Relaxed point defects in Cu2Ga2TeS3 (C2)

Each is one defect in a periodic cell, named by the atoms that it adds and removes. Nearby atoms may have rearranged, and its site needn't be the most stable one. Unless it was free, the lattice is the bulk crystal's, which may come from another functional.

One Te vacancy (Cu16Ga16S24Te7), relaxed in r2SCAN+rVV10:
63
Lattice="-4.8734 0 9.8341 -16.9692 0 9.8227 12.1834 -10.9166 -24.5853" pbc="T T T"
Te 9.747 -9.495 -19.668
Cu 7.683 -10.838 -18.984
S 6.187 -9.343 -18.114
Ga 4.33 -10.621 -17.703
Ga 0.646 -10.674 -16.709
Ga 6.89 -8.065 -16.083
S 3.699 -9.394 -13.548
Ga 1.878 -10.674 -12.805
S 6.112 -6.698 -12.367
S 0.097 -9.351 -12.214
Ga -1.806 -10.621 -11.81
Ga 4.283 -7.941 -11.798
S -3.663 -9.343 -11.4
S 2.477 -6.685 -11.067
Cu -5.159 -10.838 -10.53
Cu 0.914 -8.227 -10.305
Te -1.175 -6.816 -9.84
Cu -3.263 -8.227 -9.375
Cu 2.857 -5.511 -9.094
Ga -6.632 -7.941 -7.882
Ga -0.534 -5.291 -7.862
S -2.446 -9.351 -7.466
S -6.048 -9.394 -6.132
S 0.058 -6.702 -6.098
Cu -1.616 -8.194 -5.652
Te -3.611 -6.775 -4.923
Te 2.437 -4.022 -4.917
Cu -5.606 -8.194 -4.193
Cu 0.395 -5.417 -4.228
S -7.28 -6.702 -3.748
S -1.239 -3.908 -3.673
Ga -9.239 -8.065 -3.597
Ga -3.013 -5.232 -2.959
S -4.852 -3.938 -2.452
S 1.184 -1.171 -2.454
Ga -6.689 -5.291 -1.984
Ga -0.619 -2.515 -1.926
S -8.458 -3.956 -1.271
Cu -10.079 -5.511 -0.752
Cu -4.038 -2.735 -0.662
Te 0 -4.099 0
Cu -8.058 -2.735 0.651
S -9.7 -6.685 1.222
S -3.638 -3.956 1.26
S -7.244 -3.938 2.441
S -13.334 -6.698 2.522
Ga -9.082 -5.232 2.948
Ga -3.046 -2.475 2.969
S -10.857 -3.908 3.661
S -4.847 -1.189 3.684
Cu -12.491 -5.417 4.217
Cu -6.506 -2.699 4.217
Te -8.485 -1.243 4.911
Cu -10.463 -2.699 5.606
S -12.122 -1.189 6.138
Ga -13.923 -2.475 6.854
S -7.276 -1.196 8.595
Cu -14.774 -0.174 9.09
Te -10.921 -1.306 9.828
Cu -7.069 -0.174 10.567
S -14.566 -1.196 11.062
Ga -16.35 -2.515 11.749
S -18.153 -1.171 12.277
